Relaxed surfaces of Al9Te3Sb7 (Imm2)

Miller indices refer to the conventional cell with roughly a = 4.3 Å, b = 12.9 Å, c = 42.5 Å. A slab's termination, or an adsorbate's site, needn't be the most stable one. Unless it was free, the lattice is the bulk crystal's, which may come from another functional.

A (001) slab (36 Al, 28 Sb and 12 Te atoms), relaxed in r2SCAN+rVV10 with the first 54 atoms held:
76
Lattice="8.6383 0 0 0 12.9477 0 0 0 35.4496" pbc="T T F"
Sb 0 2.189 11.584
Sb 4.319 2.189 11.584
Sb 0 6.474 11.581
Sb 4.319 6.474 11.581
Sb 0 10.759 11.584
Sb 4.319 10.759 11.584
Al 0 0 13.078
Al 4.319 0 13.078
Al 0 4.341 13.134
Al 4.319 4.341 13.134
Al 0 8.606 13.134
Al 4.319 8.606 13.134
Sb 2.16 0 14.651
Sb 6.479 0 14.651
Sb 2.16 4.313 14.709
Sb 6.479 4.313 14.709
Sb 2.16 8.635 14.709
Sb 6.479 8.635 14.709
Al 2.16 2.137 16.214
Al 6.479 2.137 16.214
Al 2.16 6.474 16.235
Al 6.479 6.474 16.235
Al 2.16 10.811 16.214
Al 6.479 10.811 16.214
Sb 0 2.123 17.788
Sb 4.319 2.123 17.788
Sb 0 6.474 17.806
Sb 4.319 6.474 17.806
Sb 0 10.824 17.788
Sb 4.319 10.824 17.788
Al 0 4.287 19.301
Al 4.319 4.287 19.301
Al 0 8.661 19.301
Al 4.319 8.661 19.301
Al 0 0 19.375
Al 4.319 0 19.375
Sb 2.16 4.292 20.863
Sb 6.479 4.292 20.863
Sb 2.16 8.656 20.863
Sb 6.479 8.656 20.863
Sb 2.16 0 20.971
Sb 6.479 0 20.971
Al 2.16 6.474 22.344
Al 6.479 6.474 22.344
Al 2.16 2.198 22.462
Al 6.479 2.198 22.462
Al 2.16 10.75 22.462
Al 6.479 10.75 22.462
Sb 0 6.474 23.871
Sb 4.319 6.474 23.871
Te 0 2.043 24.087
Te 4.319 2.043 24.087
Te 0 10.905 24.087
Te 4.319 10.905 24.087
Sb 2.509 0 8.36
Sb 6.129 0 8.36
Al 0 0 8.475
Te 2.154 4.333 8.454
Te 6.484 4.333 8.454
Te 2.154 8.614 8.454
Te 6.484 8.614 8.454
Al 2.175 2.194 9.986
Al 6.463 2.194 9.986
Al 2.158 6.474 9.985
Al 6.48 6.474 9.985
Al 2.175 10.754 9.986
Al 6.463 10.754 9.986
Al 0.102 4.307 25.452
Al 4.234 4.352 25.458
Al 0.102 8.641 25.452
Al 4.234 8.596 25.458
Te 6.473 4.184 26.947
Te 6.473 8.763 26.947
Te 2.164 4.173 27.029
Te 2.164 8.774 27.029
Al 7.988 6.474 27.251

A (001) slab (18 Al, 14 Sb and 6 Te atoms), relaxed in r2SCAN+rVV10 with the first 26 atoms held:
38
Lattice="4.3191 0 0 0 12.9477 0 0 0 35.6778" pbc="T T F"
Al 2.16 6.474 11.794
Al 2.16 2.133 11.85
Al 2.16 10.815 11.85
Sb 0 2.161 13.425
Sb 0 6.474 13.367
Sb 0 10.787 13.425
Al 0 4.337 14.93
Al 0 8.611 14.93
Al 0 0 14.951
Sb 2.16 0 16.522
Sb 2.16 4.351 16.504
Sb 2.16 8.597 16.504
Al 2.16 2.187 18.017
Al 2.16 10.761 18.017
Al 2.16 6.474 18.091
Sb 0 2.182 19.579
Sb 0 10.765 19.579
Sb 0 6.474 19.687
Al 0 0 21.06
Al 0 4.276 21.178
Al 0 8.671 21.178
Sb 2.16 0 22.587
Te 2.16 4.431 22.803
Te 2.16 8.516 22.803
Al 2.16 2.122 24.135
Al 2.16 10.826 24.135
Te 0 2.04 7.014
Te 0 10.908 7.014
Al 0 0 8.652
Al 0 3.502 9.024
Al 0 9.446 9.024
Sb 2.16 0 10.258
Sb 2.16 4.314 10.258
Sb 2.16 8.634 10.258
Te 0 2.29 25.662
Te 0 10.658 25.662
Al 0 0 27.272
Sb 2.16 0 28.731
